Relaxed crystal structures

Al(N3)3 (R-3), relaxed in r2SCAN:
{"group": "R-3", "cell": {"a": 8.318, "c": 10.123}, "sites": [["Al", "3a", 0, 0, 0], ["N", "9d", "1/3", "1/6", "1/6"], ["N", "18f", 0.2118, 0.1689, 0.1118]]}

Al5N6 (Imm2), relaxed in r2SCAN:
{"group": "Imm2", "cell": {"a": 3.142, "b": 32.752, "c": 4.982}, "sites": [["N", "4d", 0, 0.0168, 0.95], ["Al", "4d", 0, 0.0795, 0.0772], ["N", "4d", 0, 0.075, 0.4333], ["Al", "4d", 0.5, 0.0981, 0.5506], ["N", "4d", 0.5, 0.0996, 0.9338], ["Al", "4d", 0.5, 0.1556, 0.0587], ["N", "4d", 0.5, 0.155, 0.4386], ["Al", "4d", 0, 0.1814, 0.5549], ["N", "4d", 0, 0.1816, 0.9381], ["Al", "4d", 0, 0.2367, 0.0568], ["N", "4d", 0, 0.2367, 0.4386]]}

Al2(N3)3N (R-3m), relaxed in r2SCAN:
{"group": "R-3m", "cell": {"a": 9.747, "c": 14.871}, "sites": [["Al", "6c", 0, 0, 0.1138], ["N", "3a", 0, 0, 0], ["N", "9d", 0.5, 0, 0.5], ["N", "18h", 0.0985, 0.9015, 0.8235]]}

Al(N3)3 (Pm-3m), relaxed in r2SCAN:
{"group": "Pm-3m", "cell": {"a": 6.206}, "sites": [["Al", "1a", 0, 0, 0], ["N", "3d", 0.5, 0, 0], ["N", "6e", 0.3136, 0, 0]]}

AlN3 (C2), relaxed in r2SCAN:
{"group": "C2", "cell": {"a": 18.002, "b": 11.978, "c": 11.973, "beta": 123.71}, "sites": [["Al", "4c", 0.1172, 0, 0.2228], ["Al", "4c", 0.1329, 0.2772, 0.5099], ["N", "4c", 0.0343, 0.9679, 0.0555], ["N", "4c", 0.0367, 0.2974, 0.5104], ["N", "4c", 0.1139, 0.1147, 0.3118], ["N", "4c", 0.1351, 0.1817, 0.4011], ["N", "4c", 0.2059, 0.9042, 0.2946], ["N", "4c", 0.2241, 0.3586, 0.627]]}

AlN (Pm-3n), relaxed in r2SCAN:
{"group": "Pm-3n", "cell": {"a": 5.329}, "sites": [["Al", "6c", 0.25, 0, 0.5], ["N", "6d", 0.25, 0.5, 0]]}

AlN (Fd-3), relaxed in r2SCAN:
{"group": "Fd-3", "origin": 1, "cell": {"a": 14.92}, "sites": [["Al", "96g", -0.0001, 0.0884, 0.1782], ["N", "96g", -0.0064, 0.1786, 0.0917]]}

Al(N3)3 (R-3m), relaxed in r2SCAN:
{"group": "R-3m", "cell": {"a": 9.967, "c": 21.72}, "sites": [["Al", "6c", 0, 0, 0.1421], ["N", "3a", 0, 0, 0], ["N", "6c", 0, 0, 0.0531], ["N", "6c", 0, 0, 0.2261], ["N", "6c", 0, 0, 0.281], ["N", "6c", 0, 0, 0.3336], ["N", "9d", 0.5, 0, 0.5], ["N", "18h", 0.1109, 0.8891, 0.8631]]}

Al(N3)3 (I-4), relaxed in r2SCAN:
{"group": "I-4", "cell": {"a": 8.541, "c": 11.746}, "sites": [["Al", "2a", 0, 0, 0], ["Al", "2c", 0, 0.5, 0.25], ["N", "8g", 0.1228, 0.2107, 0.0045], ["N", "8g", 0.1209, 0.294, 0.0815], ["N", "8g", 0.1255, 0.377, 0.161], ["N", "4e", 0, 0, 0.1558], ["N", "4e", 0, 0, 0.2569], ["N", "4e", 0, 0, 0.3544]]}
